Relaxed point defects in Ca3Mg2Au2P4 (P-3m1)

Each is one defect in a periodic cell, named by the atoms that it adds and removes. Nearby atoms may have rearranged, and its site needn't be the most stable one. Unless it was free, the lattice is the bulk crystal's, which may come from another functional.

Ca in place of one Au atom (Au13Ca22Mg14P28, charge +1), loosely relaxed in r2SCAN:
77
Lattice="-8.505 -7.3655 0 -10.6312 3.6828 0 0 0 -14.8849" pbc="T T T"
Ca -14.879 -3.707 -14.857
Ca -4.251 0.006 -14.852
Ca -10.624 3.66 -14.861
Ca -10.642 -3.666 -14.847
Ca -6.353 -3.658 -14.845
Ca -12.774 -0.011 -14.846
Ca -8.5 -0.016 -14.84
Au -10.615 -6.113 -12.896
P -12.762 -4.922 -12.862
P -8.506 -4.922 -12.93
Au -16.994 -2.432 -12.898
Au -12.744 -2.436 -12.883
Au -8.49 -2.433 -12.88
Au -4.238 -2.43 -12.879
P -14.888 -1.24 -12.868
P -10.637 -1.241 -12.862
P -6.382 -1.24 -12.862
P -2.129 -1.239 -12.864
Au -10.618 1.25 -12.885
Au -6.364 1.248 -12.877
P -8.509 2.441 -12.867
Ca -8.496 -7.342 -10.919
Ca -14.887 -3.672 -10.914
Ca -10.617 -3.684 -10.914
Ca -6.382 -3.681 -10.914
Ca -12.75 0.01 -10.917
Ca -8.496 0.005 -10.911
Ca -4.238 0.019 -10.913
P -12.762 -2.453 -9.162
P -4.242 -2.444 -9.165
P -10.62 1.226 -9.164
P -6.372 1.232 -9.152
P -10.607 -6.122 -9.104
P -8.496 -2.473 -9.107
P -17.027 -2.445 -9.104
Mg -12.751 -4.909 -8.395
Mg -14.895 -1.219 -8.404
Mg -10.627 -1.242 -8.407
Mg -6.371 -1.225 -8.4
Mg -2.106 -1.217 -8.405
Mg -8.499 2.456 -8.395
Mg -8.5 -4.908 -8.345
Mg -12.786 -2.434 -6.572
Mg -4.214 -2.432 -6.573
Mg -10.626 1.2 -6.572
Mg -10.629 -6.129 -6.464
Mg -17.009 -2.458 -6.464
Mg -8.494 -2.446 -6.474
Mg -6.372 1.232 -6.532
P -12.778 -4.893 -5.761
P -14.869 -1.214 -5.767
P -10.644 -1.218 -5.769
P -6.345 -1.208 -5.766
P -2.114 -1.24 -5.764
P -8.499 2.424 -5.76
P -8.501 -4.902 -5.584
Ca -10.913 -3.51 -4.069
Ca -6.094 -3.507 -4.072
Ca -12.765 -0.008 -3.969
Ca -10.62 3.346 -4.048
Ca -14.911 -3.704 -3.946
Ca -8.488 -0.044 -3.948
Ca -4.229 0.023 -3.943
Ca -8.497 -4.906 -2.683
Au -12.748 -4.898 -1.956
P -4.253 -2.488 -2.006
P -12.777 -2.441 -2.013
Au -14.91 -1.262 -1.955
P -10.641 1.223 -2.012
P -6.341 1.237 -2.015
P -10.67 -6.193 -1.904
P -16.973 -2.554 -1.918
P -8.504 -2.375 -1.907
Au -2.16 -1.293 -1.938
Au -10.694 -1.223 -1.944
Au -6.322 -1.199 -1.948
Au -8.506 2.322 -1.947

Mg in place of one P atom (Au14Ca21Mg15P27, charge +1), relaxed in r2SCAN:
77
Lattice="-8.505 -7.3655 0 -10.6312 3.6828 0 0 0 -14.8849" pbc="T T T"
Mg -8.546 -4.937 -13.144
Au -10.769 -6.2 -12.929
P -12.742 -4.842 -12.883
Au -16.99 -2.483 -12.922
Au -8.499 -2.452 -12.931
Au -12.798 -2.391 -12.889
Au -4.213 -2.432 -12.893
P -14.902 -1.201 -12.884
P -10.641 -1.184 -12.872
P -6.34 -1.209 -12.885
P -2.096 -1.227 -12.887
Au -10.599 1.245 -12.883
Au -6.322 1.225 -12.913
P -8.446 2.428 -12.882
Ca -14.884 -3.693 -10.881
Ca -10.703 -3.6 -10.907
Ca -6.333 -3.642 -10.934
Ca -12.745 0.013 -10.88
Ca -8.49 0.002 -10.899
Ca -4.279 -0.012 -10.867
Ca -10.612 3.591 -10.883
P -10.621 -6.13 -9.181
P -17.018 -2.452 -9.168
P -8.505 -2.459 -9.167
P -12.769 -2.446 -9.134
P -4.249 -2.447 -9.136
P -10.625 1.22 -9.125
P -6.377 1.228 -9.134
Mg -12.75 -4.91 -8.378
Mg -8.504 -4.909 -8.401
Mg -14.894 -1.224 -8.378
Mg -10.627 -1.233 -8.367
Mg -6.384 -1.235 -8.371
Mg -2.123 -1.224 -8.371
Mg -8.501 2.455 -8.366
Mg -10.625 -6.131 -6.523
Mg -12.757 -2.452 -6.501
Mg -8.506 -2.461 -6.516
Mg -4.255 -2.454 -6.501
Mg -17.015 -2.45 -6.518
Mg -10.632 1.233 -6.494
Mg -6.376 1.23 -6.505
P -12.746 -4.912 -5.749
P -8.506 -4.912 -5.75
P -14.892 -1.231 -5.749
P -10.626 -1.234 -5.743
P -6.386 -1.234 -5.746
P -2.125 -1.215 -5.743
P -8.505 2.465 -5.742
Ca -8.506 -7.329 -3.97
Ca -14.872 -3.691 -4.001
Ca -10.603 -3.713 -3.967
Ca -6.409 -3.716 -3.964
Ca -12.769 -0.008 -3.999
Ca -8.504 -0.003 -4.007
Ca -4.266 -0.013 -4.003
P -6.366 1.236 -2.053
Au -12.76 -4.941 -2.004
P -8.5 -2.461 -1.977
P -17.017 -2.437 -1.984
P -12.758 -2.436 -2.048
P -4.244 -2.445 -2.047
Au -14.9 -1.26 -2.001
Au -6.405 -1.255 -2.022
Au -10.634 -1.245 -2.03
Au -2.141 -1.244 -2.021
P -10.622 1.232 -2.049
Au -8.501 2.43 -2.033
P -10.614 -6.12 -1.948
Au -8.521 -4.938 -1.709
Ca -4.288 -0.029 -0.063
Ca -10.598 3.479 -0.059
Ca -14.881 -3.699 -0.042
Ca -6.242 -3.596 -0.006
Ca -10.789 -3.54 -0.03
Ca -12.738 0.012 -0.026
Ca -8.496 0 -0.033

Mg in place of one P atom (Au14Ca21Mg15P27, charge -1), relaxed in r2SCAN:
77
Lattice="-8.505 -7.3655 0 -10.6312 3.6828 0 0 0 -14.8849" pbc="T T T"
Mg -8.534 -4.926 -13.3
Au -10.765 -6.197 -12.859
P -12.735 -4.842 -12.881
Au -12.79 -2.389 -12.875
Au -4.212 -2.432 -12.874
P -14.901 -1.202 -12.887
P -10.636 -1.181 -12.878
P -6.335 -1.206 -12.898
P -2.095 -1.222 -12.897
Au -10.594 1.248 -12.872
Au -6.315 1.226 -12.931
P -8.439 2.429 -12.89
Au -16.989 -2.481 -12.824
Au -8.492 -2.447 -12.84
Ca -14.879 -3.692 -10.891
Ca -6.386 -3.677 -10.945
Ca -10.646 -3.629 -10.919
Ca -12.745 0.012 -10.9
Ca -8.487 0.001 -10.912
Ca -4.281 -0.014 -10.877
Ca -10.615 3.649 -10.892
P -10.63 -6.139 -9.141
P -17.008 -2.461 -9.126
P -4.254 -2.454 -9.14
P -12.762 -2.449 -9.134
P -8.507 -2.447 -9.123
P -10.629 1.224 -9.135
P -6.376 1.227 -9.138
Mg -12.749 -4.908 -8.368
Mg -8.504 -4.907 -8.381
Mg -14.889 -1.227 -8.367
Mg -10.63 -1.227 -8.359
Mg -6.383 -1.237 -8.362
Mg -2.13 -1.231 -8.364
Mg -8.503 2.451 -8.36
Mg -10.632 -6.137 -6.494
Mg -17.007 -2.456 -6.488
Mg -12.751 -2.452 -6.488
Mg -4.261 -2.458 -6.489
Mg -8.509 -2.448 -6.487
Mg -10.635 1.24 -6.485
Mg -6.376 1.23 -6.5
P -12.757 -4.906 -5.753
P -8.505 -4.91 -5.761
P -6.376 -1.227 -5.753
P -2.13 -1.229 -5.752
P -8.505 2.453 -5.752
P -14.88 -1.225 -5.746
P -10.637 -1.222 -5.747
Ca -14.889 -3.689 -3.984
Ca -12.772 0 -3.974
Ca -8.507 -0.007 -4.001
Ca -4.248 0.001 -3.987
Ca -8.51 -7.257 -3.909
Ca -10.538 -3.745 -3.91
Ca -6.47 -3.741 -3.911
P -10.608 -6.119 -2.155
P -8.503 -2.461 -2.162
P -17.04 -2.455 -2.147
P -10.632 1.23 -2.059
Au -12.754 -4.933 -1.999
P -4.244 -2.452 -2.022
P -12.767 -2.43 -2.006
Au -14.923 -1.271 -1.999
Au -10.63 -1.237 -2.033
Au -6.399 -1.237 -2.018
Au -2.144 -1.225 -2.007
P -6.365 1.239 -2.05
Au -8.503 2.416 -2.022
Au -8.535 -4.944 -1.188
Ca -4.247 -0.008 -0.071
Ca -14.912 -3.674 -0.046
Ca -6.24 -3.583 -0.008
Ca -10.789 -3.53 -0.026
Ca -12.742 0.011 -0.039
Ca -8.499 -0.043 -0.036
Ca -10.587 3.468 -0.043

Mg in place of one P atom (Au14Ca21Mg15P27, charge -3), loosely relaxed in r2SCAN:
77
Lattice="-8.505 -7.3655 0 -10.6312 3.6828 0 0 0 -14.8849" pbc="T T T"
Ca -14.87 -3.69 -14.874
Ca -8.507 0.013 -14.859
Ca -4.257 0.001 -14.876
Au -10.629 -6.126 -12.908
P -12.766 -4.913 -12.853
P -8.511 -4.923 -12.886
Au -4.258 -2.46 -12.927
Au -16.986 -2.433 -12.907
Au -12.714 -2.442 -12.934
Au -8.494 -2.423 -12.894
Au -10.628 1.285 -12.923
Au -6.365 1.251 -12.892
P -14.872 -1.253 -12.84
P -2.149 -1.252 -12.838
P -10.639 -1.221 -12.841
P -6.378 -1.242 -12.848
P -8.513 2.44 -12.837
Ca -8.508 -7.335 -10.9
Ca -14.879 -3.671 -10.907
Ca -10.607 -3.694 -10.902
Ca -6.391 -3.692 -10.899
Ca -12.755 -0.002 -10.917
Ca -8.509 0.008 -10.913
Ca -4.244 -0.002 -10.915
P -10.638 -6.149 -9.172
P -17.001 -2.476 -9.17
P -8.49 -2.437 -9.182
P -10.642 1.235 -9.151
P -6.372 1.228 -9.156
P -12.734 -2.458 -9.147
P -4.259 -2.481 -9.147
Mg -12.747 -4.919 -8.368
Mg -14.887 -1.27 -8.366
Mg -10.597 -1.23 -8.37
Mg -6.373 -1.231 -8.374
Mg -2.149 -1.224 -8.373
Mg -8.503 2.444 -8.371
Mg -8.505 -4.91 -8.202
Mg -10.672 -6.154 -6.462
Mg -16.978 -2.505 -6.455
Mg -4.263 -2.507 -6.515
Mg -12.71 -2.446 -6.517
Mg -8.479 -2.413 -6.463
Mg -10.66 1.242 -6.522
Mg -6.372 1.227 -6.513
P -12.832 -4.886 -5.759
P -14.806 -1.275 -5.752
P -2.19 -1.298 -5.757
P -10.633 -1.154 -5.756
P -6.302 -1.173 -5.763
P -8.493 2.348 -5.755
Mg -8.5 -4.917 -5.334
Ca -14.92 -3.685 -3.98
Ca -10.797 -3.578 -3.996
Ca -6.213 -3.608 -3.979
Ca -12.765 -0.012 -3.997
Ca -8.489 -0.049 -3.975
Ca -4.234 0 -3.982
Ca -10.638 3.462 -4.005
Au -8.527 -4.935 -2.632
Au -12.749 -4.942 -1.979
P -4.24 -2.456 -2.003
P -12.753 -2.436 -2
Au -14.91 -1.278 -1.965
Au -6.392 -1.236 -1.952
Au -2.148 -1.231 -1.97
P -6.361 1.239 -1.999
Au -8.505 2.419 -1.956
Au -10.628 -1.236 -1.949
P -10.629 1.239 -1.948
P -10.607 -6.125 -1.788
P -17.02 -2.458 -1.809
P -8.495 -2.447 -1.84
Ca -8.499 -7.241 -0.062
Ca -10.527 -3.732 -0.056
Ca -6.468 -3.728 -0.05
Ca -12.759 0.006 -0.005

Mg in place of one P atom (Au14Ca21Mg15P27, charge -2, atomic moments summing to 0.5 μB), relaxed in r2SCAN:
77
Lattice="-8.505 -7.3655 0 -10.6312 3.6828 0 0 0 -14.8849" pbc="T T T"
Ca -10.782 -3.552 -14.868
Ca -6.246 -3.594 -14.862
Ca -10.601 3.486 -14.88
Mg -8.522 -4.921 -13.278
P -12.776 -4.872 -12.916
Au -4.222 -2.456 -12.877
Au -12.761 -2.398 -12.871
P -14.879 -1.234 -12.864
P -10.624 -1.19 -12.89
P -6.333 -1.203 -12.88
P -2.137 -1.232 -12.936
Au -10.621 1.244 -12.872
Au -6.351 1.234 -12.93
P -8.473 2.416 -12.889
Au -10.711 -6.159 -12.812
Au -16.984 -2.482 -12.837
Au -8.482 -2.433 -12.843
Ca -10.634 -3.658 -10.972
Ca -6.378 -3.683 -10.98
Ca -0.001 -0.001 -10.961
Ca -14.872 -3.692 -10.934
Ca -12.751 0.01 -10.937
Ca -8.489 0.007 -10.945
Ca -4.282 -0.006 -10.918
P -10.639 -6.143 -9.125
P -17.009 -2.457 -9.128
P -12.761 -2.454 -9.139
P -8.507 -2.451 -9.124
P -4.251 -2.452 -9.142
P -10.631 1.227 -9.143
P -6.377 1.227 -9.14
Mg -12.75 -4.908 -8.375
Mg -8.507 -4.911 -8.389
Mg -14.886 -1.23 -8.38
Mg -10.631 -1.228 -8.379
Mg -6.383 -1.238 -8.376
Mg -2.126 -1.229 -8.37
Mg -8.507 2.456 -8.379
Mg -10.636 -6.139 -6.49
Mg -17.008 -2.455 -6.494
Mg -4.259 -2.457 -6.496
Mg -12.751 -2.45 -6.497
Mg -8.508 -2.449 -6.494
Mg -10.635 1.238 -6.496
Mg -6.377 1.232 -6.506
P -12.76 -4.903 -5.753
P -8.504 -4.908 -5.759
P -10.635 -1.222 -5.753
P -6.374 -1.225 -5.758
P -2.129 -1.233 -5.751
P -8.506 2.452 -5.76
P -14.88 -1.224 -5.749
Ca -14.887 -3.69 -3.97
Ca -12.768 0.002 -3.958
Ca -8.505 -0.003 -3.986
Ca -4.246 0.002 -3.968
Ca -8.509 -7.257 -3.894
Ca -10.536 -3.74 -3.895
Ca -6.466 -3.735 -3.898
P -10.603 -6.117 -2.172
P -17.037 -2.453 -2.152
P -8.499 -2.454 -2.159
P -10.629 1.237 -2.059
Au -12.749 -4.934 -1.99
P -4.243 -2.451 -2.015
P -12.762 -2.43 -2.005
Au -14.922 -1.27 -1.986
Au -10.63 -1.236 -2.015
Au -6.394 -1.234 -1.997
Au -2.144 -1.223 -1.992
P -6.361 1.242 -2.043
Au -8.502 2.419 -2.005
Au -8.535 -4.936 -1.188
Ca -14.908 -3.675 -0.017
Ca -12.749 0.009 -0.007
Ca -8.498 -0.038 -0.009
Ca -4.226 0.005 -0.021

Mg in place of one Au atom (Au13Ca21Mg15P28, charge +1), relaxed in r2SCAN:
77
Lattice="-8.505 -7.3655 0 -10.6312 3.6828 0 0 0 -14.8849" pbc="T T T"
Ca -14.882 -3.692 -14.876
Ca -12.761 -0.005 -14.866
Ca -8.502 -0.008 -14.867
Ca -4.248 0.003 -14.88
Ca -10.713 -3.628 -14.828
Ca -6.286 -3.625 -14.823
Ca -10.625 3.584 -14.837
P -8.507 -4.919 -13.049
Au -10.612 -6.107 -12.914
P -12.763 -4.92 -12.87
Au -17.001 -2.431 -12.91
Au -12.759 -2.424 -12.867
Au -8.487 -2.435 -12.904
Au -4.223 -2.418 -12.865
P -14.893 -1.234 -12.862
P -10.637 -1.245 -12.876
P -6.379 -1.236 -12.877
P -2.121 -1.233 -12.873
Au -10.611 1.232 -12.87
Au -6.363 1.25 -12.892
P -8.505 2.441 -12.889
Ca -8.498 -7.352 -10.918
Ca -14.892 -3.675 -10.909
Ca -10.625 -3.678 -10.914
Ca -6.373 -3.675 -10.912
Ca -12.752 0.011 -10.899
Ca -8.49 -0.001 -10.907
Ca -4.238 0.025 -10.91
P -12.758 -2.456 -9.153
P -4.247 -2.45 -9.153
P -10.623 1.226 -9.155
P -10.613 -6.129 -9.132
P -8.499 -2.469 -9.134
P -17.022 -2.45 -9.131
P -6.374 1.228 -9.147
Mg -12.752 -4.912 -8.388
Mg -8.501 -4.911 -8.353
Mg -14.888 -1.227 -8.392
Mg -10.626 -1.237 -8.392
Mg -6.374 -1.23 -8.389
Mg -2.115 -1.224 -8.391
Mg -8.502 2.453 -8.387
Mg -10.626 -6.134 -6.491
Mg -17.012 -2.456 -6.491
Mg -8.5 -2.457 -6.496
Mg -12.766 -2.449 -6.536
Mg -4.236 -2.448 -6.536
Mg -10.629 1.215 -6.537
Mg -6.375 1.228 -6.522
P -12.764 -4.907 -5.751
P -14.877 -1.226 -5.754
P -10.634 -1.228 -5.755
P -6.366 -1.224 -5.753
P -2.12 -1.235 -5.754
P -8.501 2.441 -5.751
P -8.503 -4.91 -5.655
Ca -14.888 -3.698 -3.974
Ca -10.722 -3.634 -4.034
Ca -6.281 -3.63 -4.038
Ca -12.76 -0.012 -3.982
Ca -8.503 -0.018 -3.982
Ca -4.247 -0.002 -3.972
Ca -10.629 3.565 -4.027
P -10.585 -6.139 -2.012
Au -12.736 -4.924 -1.981
Mg -8.496 -4.915 -2.038
P -17.034 -2.466 -2.012
P -8.507 -2.474 -2.015
P -4.251 -2.461 -2.007
P -12.771 -2.444 -2.005
Au -14.912 -1.252 -1.98
Au -2.149 -1.27 -1.979
Au -10.661 -1.242 -1.979
Au -6.378 -1.231 -1.979
P -10.624 1.231 -2.013
P -6.348 1.238 -2.003
Au -8.507 2.392 -1.981

Au in place of one P atom (Au15Ca21Mg14P27, charge +2), relaxed in r2SCAN:
77
Lattice="-8.505 -7.3655 0 -10.6312 3.6828 0 0 0 -14.8849" pbc="T T T"
Ca -14.865 -3.704 -14.842
Ca -12.76 -0.005 -14.846
Ca -8.505 0.01 -14.838
Ca -4.277 -0.017 -14.84
Au -10.617 -6.124 -12.907
P -12.755 -4.926 -12.871
P -8.508 -4.926 -12.909
Au -16.996 -2.435 -12.905
Au -12.736 -2.441 -12.909
Au -8.495 -2.438 -12.904
Au -4.246 -2.445 -12.901
P -14.888 -1.247 -12.881
P -10.632 -1.242 -12.883
P -6.387 -1.249 -12.865
P -2.133 -1.241 -12.885
Au -6.365 1.245 -12.877
Au -10.62 1.258 -12.904
P -8.509 2.445 -12.869
Ca -14.873 -3.681 -10.926
Ca -10.639 -3.68 -10.934
Ca -6.368 -3.676 -10.932
Ca -12.749 0.002 -10.935
Ca -8.504 0.011 -10.924
Ca -4.249 -0.004 -10.923
Ca -10.627 3.682 -10.933
P -12.766 -2.46 -9.158
P -4.237 -2.448 -9.159
P -10.622 1.214 -9.154
P -10.619 -6.131 -9.11
P -8.501 -2.481 -9.105
P -17.019 -2.446 -9.107
P -6.381 1.22 -9.145
Mg -12.776 -4.905 -8.402
Mg -8.506 -4.922 -8.407
Mg -14.867 -1.204 -8.409
Mg -10.655 -1.24 -8.407
Mg -6.35 -1.231 -8.407
Mg -2.102 -1.244 -8.403
Mg -8.508 2.438 -8.399
Mg -10.758 -6.194 -6.525
Mg -16.877 -2.501 -6.534
Mg -12.774 -2.458 -6.546
Mg -4.231 -2.443 -6.548
Mg -8.494 -2.321 -6.542
Mg -10.622 1.208 -6.544
Mg -6.385 1.222 -6.525
P -12.779 -4.904 -5.739
P -14.863 -1.203 -5.742
P -10.647 -1.247 -5.746
P -6.353 -1.236 -5.742
P -2.108 -1.232 -5.745
P -8.509 2.452 -5.746
Au -8.511 -4.919 -5.524
Ca -14.898 -3.691 -3.946
Ca -10.847 -3.567 -3.913
Ca -6.157 -3.566 -3.916
Ca -12.746 0 -3.946
Ca -8.495 -0.022 -3.943
Ca -4.241 0.005 -3.948
Ca -10.622 3.444 -3.906
Au -8.517 -4.943 -2.365
P -10.616 -6.129 -2.093
P -8.498 -2.474 -2.092
P -17.022 -2.447 -2.083
P -12.759 -2.451 -1.959
P -4.242 -2.447 -1.961
P -10.627 1.219 -1.98
P -6.374 1.229 -1.95
Au -12.769 -4.955 -1.943
Au -14.893 -1.273 -1.944
Au -10.627 -1.249 -1.939
Au -6.404 -1.241 -1.947
Au -2.141 -1.246 -1.938
Au -8.498 2.428 -1.936
Ca -8.5 -7.322 -0.003
Ca -10.591 -3.714 -0.006
Ca -6.412 -3.71 -0.008

Au in place of one P atom (Au15Ca21Mg14P27, charge -2), relaxed in r2SCAN:
77
Lattice="-8.505 -7.3655 0 -10.6312 3.6828 0 0 0 -14.8849" pbc="T T T"
Ca -10.664 -3.629 -14.852
Ca -10.619 3.631 -14.868
Ca -6.361 -3.673 -14.833
Au -8.533 -4.922 -13.064
Au -10.879 -6.259 -12.907
P -12.768 -4.833 -12.881
Au -16.859 -2.544 -12.916
Au -4.238 -2.464 -12.891
Au -12.741 -2.389 -12.896
Au -8.481 -2.303 -12.916
P -2.125 -1.255 -12.89
P -14.861 -1.215 -12.881
P -6.318 -1.199 -12.887
P -10.637 -1.145 -12.881
Au -6.317 1.228 -12.922
Au -10.611 1.291 -12.885
P -8.443 2.4 -12.894
Ca -8.497 -7.299 -10.98
Ca -10.568 -3.682 -10.99
Ca -6.456 -3.722 -11
Ca -14.864 -3.683 -10.909
Ca -12.739 0.009 -10.907
Ca -8.497 0.014 -10.922
Ca -4.285 -0.027 -10.885
P -10.647 -6.148 -9.133
P -17.004 -2.464 -9.129
P -12.755 -2.454 -9.138
P -4.259 -2.463 -9.146
P -8.508 -2.444 -9.12
P -10.633 1.227 -9.143
P -6.382 1.228 -9.134
Mg -12.75 -4.906 -8.382
Mg -8.51 -4.912 -8.403
Mg -14.887 -1.23 -8.386
Mg -10.628 -1.23 -8.379
Mg -6.382 -1.243 -8.378
Mg -2.127 -1.232 -8.383
Mg -8.514 2.454 -8.381
Mg -10.638 -6.141 -6.507
Mg -17.006 -2.457 -6.501
Mg -12.752 -2.452 -6.503
Mg -4.256 -2.461 -6.503
Mg -8.509 -2.447 -6.497
Mg -10.636 1.234 -6.504
Mg -6.383 1.231 -6.509
P -12.761 -4.906 -5.754
P -8.507 -4.912 -5.774
P -14.877 -1.226 -5.753
P -10.634 -1.223 -5.751
P -6.372 -1.227 -5.761
P -2.128 -1.233 -5.758
P -8.511 2.453 -5.755
Ca -14.888 -3.691 -3.976
Ca -12.769 -0.002 -3.966
Ca -8.513 0.001 -3.99
Ca -4.254 -0.011 -3.985
Ca -8.51 -7.278 -3.923
Ca -10.556 -3.732 -3.921
Ca -6.45 -3.734 -3.93
P -8.503 -2.444 -2.171
P -10.619 -6.136 -2.123
P -17.015 -2.449 -2.148
P -6.373 1.234 -2.067
Au -12.757 -4.943 -1.985
P -4.249 -2.455 -2.043
P -12.749 -2.442 -2.005
Au -14.908 -1.263 -1.976
Au -6.402 -1.258 -1.998
Au -10.63 -1.244 -1.996
Au -2.145 -1.236 -1.979
P -10.632 1.24 -2.04
Au -8.515 2.436 -1.986
Au -8.518 -4.923 -1.559
Ca -4.284 -0.041 -0.065
Ca -14.863 -3.69 -0.043
Ca -12.737 0.008 -0.029
Ca -8.507 0.006 -0.032

Au in place of one P atom (Au15Ca21Mg14P27, charge -4), relaxed in r2SCAN:
77
Lattice="-8.505 -7.3655 0 -10.6312 3.6828 0 0 0 -14.8849" pbc="T T T"
Ca -8.509 0.014 -14.877
Au -10.629 -6.13 -12.913
P -8.512 -4.926 -12.888
Au -4.258 -2.466 -12.934
Au -16.984 -2.436 -12.915
Au -12.712 -2.445 -12.936
Au -8.495 -2.424 -12.899
Au -6.366 1.248 -12.896
Au -10.63 1.283 -12.925
P -12.767 -4.916 -12.848
P -14.87 -1.259 -12.821
P -2.152 -1.255 -12.829
P -10.64 -1.222 -12.84
P -6.378 -1.247 -12.845
P -8.514 2.437 -12.836
Ca -8.51 -7.329 -10.885
Ca -14.878 -3.672 -10.894
Ca -10.602 -3.701 -10.887
Ca -6.397 -3.697 -10.886
Ca -12.757 -0.004 -10.901
Ca -8.51 0.008 -10.902
Ca -4.245 -0.005 -10.904
P -10.63 -6.146 -9.167
P -16.999 -2.476 -9.169
P -8.492 -2.437 -9.187
P -12.731 -2.458 -9.131
P -4.265 -2.48 -9.131
P -10.642 1.238 -9.134
P -6.37 1.229 -9.145
Mg -6.396 -1.238 -8.355
Mg -2.155 -1.208 -8.353
Mg -8.499 2.462 -8.351
Mg -12.727 -4.929 -8.349
Mg -14.897 -1.28 -8.347
Mg -10.58 -1.233 -8.348
Mg -8.497 -4.905 -8.169
Mg -4.273 -2.506 -6.496
Mg -12.706 -2.449 -6.496
Mg -10.659 1.249 -6.5
Mg -6.372 1.23 -6.506
Mg -10.585 -6.106 -6.41
Mg -17.057 -2.454 -6.404
Mg -8.486 -2.507 -6.409
P -12.817 -4.896 -5.754
P -2.193 -1.285 -5.754
P -10.626 -1.157 -5.752
P -6.324 -1.176 -5.757
P -14.815 -1.278 -5.748
P -8.49 2.365 -5.749
Au -8.499 -4.916 -5.499
Ca -14.909 -3.679 -3.995
Ca -6.319 -3.671 -4.026
Ca -10.693 -3.641 -4.044
Ca -12.762 -0.011 -4.002
Ca -8.498 -0.036 -3.989
Ca -4.24 -0.008 -3.997
Ca -10.64 3.587 -4.048
Au -8.525 -4.93 -2.511
Au -12.747 -4.935 -2.006
P -4.247 -2.459 -2.017
P -12.747 -2.438 -2.018
Au -14.907 -1.269 -1.989
Au -10.632 -1.241 -1.97
Au -6.388 -1.24 -1.976
Au -2.146 -1.237 -1.991
P -10.627 1.245 -1.968
P -6.362 1.24 -2.01
Au -8.509 2.424 -1.981
P -8.495 -2.435 -1.853
P -10.618 -6.133 -1.802
P -17.008 -2.461 -1.814
Ca -8.498 -7.248 -0.073
Ca -10.532 -3.731 -0.067
Ca -6.465 -3.724 -0.062
Ca -14.861 -3.69 -0.007
Ca -12.757 0.002 -0.019
Ca -4.261 -0.001 -0.005

Au in place of one P atom (Au15Ca21Mg14P27, charge +1, atomic moments summing to 0.3 μB), loosely relaxed in r2SCAN:
77
Lattice="-8.505 -7.3655 0 -10.6312 3.6828 0 0 0 -14.8849" pbc="T T T"
Ca -14.862 -3.701 -14.856
Ca -12.756 -0.003 -14.862
Ca -4.272 -0.013 -14.857
Ca -8.503 0.009 -14.849
Au -10.616 -6.12 -12.906
P -12.755 -4.924 -12.87
P -8.508 -4.925 -12.915
Au -16.992 -2.434 -12.904
Au -12.734 -2.439 -12.912
Au -8.494 -2.435 -12.91
Au -4.244 -2.442 -12.907
P -14.886 -1.245 -12.872
P -10.634 -1.237 -12.888
P -6.385 -1.246 -12.871
P -2.133 -1.239 -12.88
Au -6.363 1.247 -12.882
Au -10.619 1.262 -12.905
P -8.509 2.446 -12.862
Ca -8.495 -7.355 -10.918
Ca -14.875 -3.675 -10.918
Ca -10.63 -3.671 -10.927
Ca -6.376 -3.675 -10.925
Ca -12.757 0.005 -10.928
Ca -8.503 0.011 -10.919
Ca -4.248 -0.002 -10.919
P -12.769 -2.452 -9.151
P -4.249 -2.455 -9.155
P -10.628 1.232 -9.159
P -6.364 1.222 -9.151
P -10.607 -6.124 -9.105
P -17.032 -2.454 -9.095
P -8.514 -2.454 -9.123
Mg -12.756 -4.902 -8.391
Mg -8.503 -4.885 -8.362
Mg -14.896 -1.223 -8.388
Mg -10.655 -1.217 -8.392
Mg -6.373 -1.236 -8.391
Mg -2.118 -1.238 -8.392
Mg -8.493 2.424 -8.385
Mg -10.689 -6.193 -6.503
Mg -16.96 -2.566 -6.48
Mg -4.246 -2.457 -6.539
Mg -12.779 -2.445 -6.533
Mg -8.552 -2.363 -6.485
Mg -10.632 1.232 -6.539
Mg -6.349 1.202 -6.524
P -12.744 -4.904 -5.742
P -14.903 -1.225 -5.742
P -10.69 -1.178 -5.748
P -6.355 -1.236 -5.748
P -2.131 -1.245 -5.746
P -8.465 2.371 -5.741
Au -8.493 -4.916 -5.556
Ca -14.895 -3.703 -3.955
Ca -10.773 -3.552 -3.961
Ca -12.755 -0.001 -3.961
Ca -8.497 -0.029 -3.965
Ca -4.238 -0.003 -3.963
Ca -10.589 3.478 -3.955
Ca -6.218 -3.582 -3.949
Au -8.513 -4.947 -2.326
P -10.61 -6.13 -2.079
P -8.496 -2.472 -2.071
Au -12.758 -4.949 -1.97
P -17.014 -2.453 -2.032
P -12.752 -2.45 -1.981
P -4.242 -2.451 -1.974
Au -14.894 -1.274 -1.965
Au -10.627 -1.245 -1.953
Au -6.401 -1.245 -1.96
Au -2.138 -1.246 -1.957
P -10.623 1.224 -1.982
P -6.365 1.229 -1.95
Au -8.496 2.421 -1.943
Ca -8.499 -7.323 -0.012
Ca -10.593 -3.711 -0.019
Ca -6.405 -3.709 -0.017
